Relaxed structures from a DFT study of these cases:
- a 2-atom Sb cluster on α-cristobalite SiO2(101) with 4.9 F per nm²
- a single Sb adatom on α-cristobalite SiO2(101) with 4.9 F per nm²
- a 3-atom Sb cluster on α-cristobalite SiO2(101) with 4.9 F per nm²
- a 4-atom Sb cluster on α-cristobalite SiO2(101) with 4.9 F per nm²
- a 5-atom Sb cluster on α-cristobalite SiO2(101) with 4.9 F per nm²
- a 6-atom Sb cluster on α-cristobalite SiO2(101) with 4.9 F per nm²

They can include metastable forms and reference structures, such as a clean host or a free molecule. Learned potentials proposed many of the starting structures, and made any amorphous part.

A slab (F8H8O56Sb6Si32), relaxed in PBEsol with the first 40 atoms held:
110
Lattice="12.8567 0 0 -2.0524 12.6918 0 0 0 26.7" pbc="T T F"
H 7.08 2.814 2
H 3.353 5.987 2
H -0.375 9.16 2
H 8.755 12.333 2
H 1.73 0.184 2.474
H 10.859 3.357 2.474
H 7.132 6.53 2.474
H 3.405 9.703 2.474
O 5.86 1.102 3.332
O 2.133 4.275 3.332
O 11.262 7.448 3.332
O 7.535 10.621 3.332
Si 6.589 2.542 3.355
Si 2.862 5.715 3.355
Si -0.866 8.888 3.355
Si 8.264 12.061 3.355
Si 2.254 0.294 3.843
O 9.267 0.518 3.774
Si 11.383 3.467 3.843
O 5.539 3.691 3.774
Si 7.656 6.64 3.843
O 1.812 6.864 3.774
Si 3.929 9.813 3.843
O 10.941 10.037 3.774
O 0 2.816 3.898
O 9.129 5.989 3.898
O 5.402 9.162 3.898
O 1.675 12.335 3.898
Si 5.232 0.017 4.345
O 2.383 1.84 4.29
Si 1.505 3.19 4.345
O 11.512 5.013 4.29
Si 10.634 6.363 4.345
O 7.785 8.186 4.29
Si 6.907 9.536 4.345
O 4.058 11.359 4.29
O 7.806 2.578 4.414
O 4.078 5.75 4.414
O 0.351 8.923 4.414
O 9.48 12.096 4.414
Si 9.106 1.717 4.857
O 10.414 2.675 4.883
Si 5.38 4.891 4.86
O 6.687 5.848 4.881
Si 1.652 8.064 4.859
O 2.959 9.022 4.881
Si 10.78 11.237 4.858
O -0.768 12.194 4.883
O 5.259 0.639 5.846
O 1.534 3.809 5.847
O 10.665 6.985 5.847
O 6.942 10.167 5.842
O 8.899 1.126 6.351
O 5.181 4.309 6.359
O 1.452 7.481 6.358
O 10.571 10.649 6.353
Si 4.706 0.37 7.346
Si 0.98 3.544 7.346
Si 10.112 6.714 7.345
O 5.639 8.445 7.32
Si 6.383 9.886 7.336
O 0.23 2.108 7.363
O 9.366 5.276 7.351
O 1.899 11.628 7.353
O -0.07 4.71 7.745
O 3.658 1.536 7.753
O 9.06 7.876 7.753
O 5.329 11.044 7.75
O 10.979 0.599 7.923
Si 9.509 1.275 7.85
O 7.255 3.785 7.943
Si 5.786 4.461 7.861
O 3.529 6.963 7.942
Si 2.058 7.634 7.86
O -0.207 10.12 7.923
Si -1.676 10.799 7.852
O 9.669 2.829 8.281
O 5.94 6.014 8.297
O 2.209 9.188 8.296
O -1.513 12.352 8.285
O 5.919 0.416 8.418
Si 12.484 0.99 8.362
O 2.192 3.599 8.419
Si 8.768 4.165 8.362
O 11.323 6.767 8.421
Si 5.041 7.353 8.353
O 7.589 9.933 8.416
Si 1.296 10.517 8.361
Si 3.498 2.738 8.83
Si -0.228 5.906 8.828
Si 8.896 9.076 8.83
Si 5.171 12.245 8.828
O 8.528 0.503 8.875
O 4.801 3.685 8.88
O 1.075 6.856 8.879
O 10.197 10.031 8.878
F 12.509 1.547 9.84
F 8.824 4.729 9.837
F 5.1 7.958 9.812
F 1.318 11.093 9.832
F 3.282 2.146 10.275
F -0.435 5.305 10.27
F 8.685 8.487 10.275
F 4.962 11.653 10.273
Sb 3.279 5.655 12.212
Sb 6.966 5.711 12.887
Sb 2.711 9.3 12.865
Sb 0.982 7.305 13.033
Sb 5.289 3.673 13.056
Sb 4.676 7.318 13.767

A slab (F8H8O56Sb6Si32), relaxed in rev-vdW-DF2 with the first 40 atoms held:
110
Lattice="12.8567 0 0 -2.0524 12.6918 0 0 0 26.7" pbc="T T F"
H 7.08 2.814 2
H 3.353 5.987 2
H -0.375 9.16 2
H 8.755 12.333 2
H 1.73 0.184 2.474
H 10.859 3.357 2.474
H 7.132 6.53 2.474
H 3.405 9.703 2.474
O 5.86 1.102 3.332
O 2.133 4.275 3.332
O 11.262 7.448 3.332
O 7.535 10.621 3.332
Si 6.589 2.542 3.355
Si 2.862 5.715 3.355
Si -0.866 8.888 3.355
Si 8.264 12.061 3.355
Si 2.254 0.294 3.843
O 9.267 0.518 3.774
Si 11.383 3.467 3.843
O 5.539 3.691 3.774
Si 7.656 6.64 3.843
O 1.812 6.864 3.774
Si 3.929 9.813 3.843
O 10.941 10.037 3.774
O 0 2.816 3.898
O 9.129 5.989 3.898
O 5.402 9.162 3.898
O 1.675 12.335 3.898
Si 5.232 0.017 4.345
O 2.383 1.84 4.29
Si 1.505 3.19 4.345
O 11.512 5.013 4.29
Si 10.634 6.363 4.345
O 7.785 8.186 4.29
Si 6.907 9.536 4.345
O 4.058 11.359 4.29
O 7.806 2.578 4.414
O 4.078 5.75 4.414
O 0.351 8.923 4.414
O 9.48 12.096 4.414
Si 9.104 1.714 4.864
O 10.415 2.674 4.893
Si 5.378 4.888 4.866
O 6.689 5.848 4.892
Si 1.651 8.061 4.866
O 2.961 9.021 4.892
Si 10.778 11.234 4.864
O -0.767 12.193 4.892
O 5.262 0.65 5.846
O 1.535 3.821 5.846
O 10.663 6.998 5.846
O 6.941 10.18 5.841
O 8.886 1.105 6.352
O 5.171 4.292 6.363
O 1.442 7.464 6.361
O 10.557 10.63 6.355
Si 4.685 0.363 7.336
O 0.22 2.089 7.328
Si 0.958 3.538 7.336
O 9.353 5.259 7.313
Si 10.089 6.709 7.336
O 5.63 8.427 7.282
Si 6.361 9.881 7.327
O 1.891 11.607 7.315
O 3.62 1.522 7.739
O -0.109 4.697 7.731
O 9.022 7.862 7.747
O 5.292 11.031 7.743
O 10.975 0.565 7.922
Si 9.504 1.249 7.853
O 7.251 3.755 7.947
Si 5.779 4.436 7.869
O 3.524 6.935 7.943
Si 2.05 7.611 7.867
O -0.213 10.086 7.917
Si -1.683 10.773 7.855
Si 12.485 0.972 8.344
O 9.677 2.809 8.271
Si 8.772 4.148 8.342
O 5.944 5.996 8.299
Si 5.043 7.339 8.334
O 2.212 9.17 8.298
Si 1.294 10.502 8.341
O -1.508 12.332 8.281
O 5.887 0.408 8.427
O 2.162 3.592 8.424
O 11.291 6.76 8.428
O 7.559 9.926 8.424
Si 3.467 2.72 8.828
Si -0.259 5.889 8.826
Si 8.868 9.062 8.834
Si 5.143 12.231 8.832
O 8.51 0.482 8.876
O 4.782 3.659 8.88
O 1.055 6.83 8.879
O 10.18 10.008 8.88
F 12.518 1.556 9.818
F 8.851 4.738 9.812
F 5.119 7.986 9.781
F 1.315 11.117 9.803
F 3.246 2.108 10.27
F -0.468 5.264 10.264
F 8.654 8.461 10.28
F 4.935 11.626 10.277
Sb 3.288 5.69 12.021
Sb 7.026 5.77 12.665
Sb 2.742 9.388 12.658
Sb 5.359 3.695 12.824
Sb 0.976 7.396 12.82
Sb 4.708 7.372 13.573

A slab (F8H8O56Sb6Si32), relaxed in PBEsol with the first 40 atoms held:
110
Lattice="12.8567 0 0 -2.0524 12.6918 0 0 0 26.7" pbc="T T F"
H 7.08 2.814 2
H 3.353 5.987 2
H -0.375 9.16 2
H 8.755 12.333 2
H 1.73 0.184 2.474
H 10.859 3.357 2.474
H 7.132 6.53 2.474
H 3.405 9.703 2.474
O 5.86 1.102 3.332
O 2.133 4.275 3.332
O 11.262 7.448 3.332
O 7.535 10.621 3.332
Si 6.589 2.542 3.355
Si 2.862 5.715 3.355
Si -0.866 8.888 3.355
Si 8.264 12.061 3.355
Si 2.254 0.294 3.843
O 9.267 0.518 3.774
Si 11.383 3.467 3.843
O 5.539 3.691 3.774
Si 7.656 6.64 3.843
O 1.812 6.864 3.774
Si 3.929 9.813 3.843
O 10.941 10.037 3.774
O 0 2.816 3.898
O 9.129 5.989 3.898
O 5.402 9.162 3.898
O 1.675 12.335 3.898
Si 5.232 0.017 4.345
O 2.383 1.84 4.29
Si 1.505 3.19 4.345
O 11.512 5.013 4.29
Si 10.634 6.363 4.345
O 7.785 8.186 4.29
Si 6.907 9.536 4.345
O 4.058 11.359 4.29
O 7.806 2.578 4.414
O 4.078 5.75 4.414
O 0.351 8.923 4.414
O 9.48 12.096 4.414
Si 9.107 1.718 4.859
O 10.414 2.675 4.882
Si 5.379 4.891 4.858
O 6.686 5.848 4.882
Si 1.652 8.064 4.858
O 2.959 9.021 4.882
Si 10.781 11.237 4.859
O -0.768 12.193 4.882
O 5.259 0.638 5.846
O 1.542 3.824 5.841
O 10.667 6.983 5.846
O 6.934 10.156 5.848
O 8.909 1.132 6.357
O 5.175 4.303 6.354
O 1.446 7.476 6.353
O 10.577 10.653 6.357
Si 4.715 0.373 7.349
O 0.24 2.099 7.312
Si 0.981 3.541 7.334
Si 10.11 6.72 7.344
O 9.349 5.289 7.357
O 5.634 8.46 7.368
Si 6.389 9.893 7.351
O 1.925 11.623 7.372
O -0.076 4.696 7.748
O 9.069 7.893 7.742
O 3.66 1.532 7.756
O 5.342 11.06 7.759
O 10.988 0.619 7.943
Si 9.518 1.293 7.857
O 7.249 3.776 7.935
Si 5.781 4.456 7.855
O 3.527 6.946 7.922
Si 2.056 7.621 7.852
O -0.196 10.129 7.923
Si -1.667 10.804 7.855
Si 12.503 1.005 8.345
O 9.671 2.847 8.284
O 5.943 6.01 8.285
O 2.213 9.173 8.293
O -1.507 12.358 8.288
O 5.934 0.439 8.413
O 2.185 3.587 8.416
Si 8.755 4.174 8.365
O 11.323 6.761 8.417
Si 5.031 7.339 8.364
O 7.603 9.945 8.42
Si 1.31 10.509 8.368
Si 3.495 2.734 8.832
Si -0.231 5.896 8.828
Si 8.909 9.083 8.832
Si 5.18 12.265 8.831
O 8.539 0.519 8.885
O 4.793 3.691 8.879
O 1.076 6.843 8.874
O 10.214 10.03 8.883
F 12.571 1.611 9.805
F 8.788 4.739 9.839
F 5.053 7.892 9.843
F 1.335 11.064 9.846
F 3.283 2.146 10.278
F -0.44 5.305 10.272
F 8.701 8.465 10.266
F 4.959 11.683 10.279
Sb 8.127 11.659 12.064
Sb 9.222 1.656 12.492
Sb 10.751 12.454 12.863
Sb 11.84 2.455 13.284
Sb 8.9 11.479 14.799
Sb 9.995 1.482 15.231

A slab (F8H8O56Sb6Si32), relaxed in rev-vdW-DF2 with the first 40 atoms held:
110
Lattice="12.8567 0 0 -2.0524 12.6918 0 0 0 26.7" pbc="T T F"
H 7.08 2.814 2
H 3.353 5.987 2
H -0.375 9.16 2
H 8.755 12.333 2
H 1.73 0.184 2.474
H 10.859 3.357 2.474
H 7.132 6.53 2.474
H 3.405 9.703 2.474
O 5.86 1.102 3.332
O 2.133 4.275 3.332
O 11.262 7.448 3.332
O 7.535 10.621 3.332
Si 6.589 2.542 3.355
Si 2.862 5.715 3.355
Si -0.866 8.888 3.355
Si 8.264 12.061 3.355
Si 2.254 0.294 3.843
O 9.267 0.518 3.774
Si 11.383 3.467 3.843
O 5.539 3.691 3.774
Si 7.656 6.64 3.843
O 1.812 6.864 3.774
Si 3.929 9.813 3.843
O 10.941 10.037 3.774
O 0 2.816 3.898
O 9.129 5.989 3.898
O 5.402 9.162 3.898
O 1.675 12.335 3.898
Si 5.232 0.017 4.345
O 2.383 1.84 4.29
Si 1.505 3.19 4.345
O 11.512 5.013 4.29
Si 10.634 6.363 4.345
O 7.785 8.186 4.29
Si 6.907 9.536 4.345
O 4.058 11.359 4.29
O 7.806 2.578 4.414
O 4.078 5.75 4.414
O 0.351 8.923 4.414
O 9.48 12.096 4.414
Si 9.105 1.715 4.865
O 10.415 2.675 4.892
Si 5.377 4.888 4.865
O 6.688 5.848 4.892
Si 1.65 8.061 4.864
O 2.961 9.021 4.892
Si 10.779 11.233 4.865
O -0.766 12.192 4.892
O 5.258 0.65 5.846
O 1.543 3.838 5.839
O 10.668 6.994 5.846
O 6.933 10.168 5.847
O 8.896 1.115 6.359
O 5.165 4.283 6.357
O 1.434 7.458 6.356
O 10.565 10.636 6.359
Si 4.692 0.367 7.341
O 0.23 2.079 7.267
Si 0.959 3.535 7.322
O 9.34 5.269 7.323
Si 10.089 6.713 7.336
O 5.624 8.44 7.334
Si 6.367 9.886 7.343
O 1.914 11.605 7.339
O 3.623 1.518 7.749
O -0.113 4.681 7.74
O 9.032 7.879 7.731
O 5.304 11.045 7.753
O 10.984 0.586 7.938
Si 9.512 1.267 7.86
O 7.245 3.744 7.938
Si 5.775 4.43 7.861
O 3.522 6.916 7.924
Si 2.049 7.597 7.858
O -0.201 10.098 7.923
Si -1.674 10.78 7.861
Si 12.505 0.991 8.32
O 9.677 2.827 8.283
Si 8.757 4.158 8.35
O 5.947 5.99 8.284
Si 5.032 7.323 8.348
O 2.217 9.154 8.291
O -1.503 12.341 8.283
O 5.904 0.432 8.42
O 2.153 3.578 8.423
O 11.293 6.754 8.426
O 7.575 9.935 8.427
Si 1.31 10.493 8.353
Si 3.464 2.719 8.834
Si -0.26 5.88 8.83
Si 8.881 9.066 8.834
Si 5.151 12.249 8.834
O 8.521 0.496 8.884
O 4.774 3.667 8.881
O 1.057 6.82 8.876
O 10.197 10.005 8.884
F 12.584 1.642 9.765
F 8.799 4.753 9.818
F 5.063 7.904 9.823
F 1.343 11.075 9.827
F 3.249 2.118 10.281
F -0.469 5.274 10.274
F 8.675 8.427 10.265
F 4.928 11.656 10.283
Sb 8.195 11.702 11.896
Sb 9.29 1.729 12.32
Sb -2.002 12.488 12.69
Sb 11.941 2.524 13.111
Sb 8.986 11.518 14.652
Sb 10.079 1.553 15.084
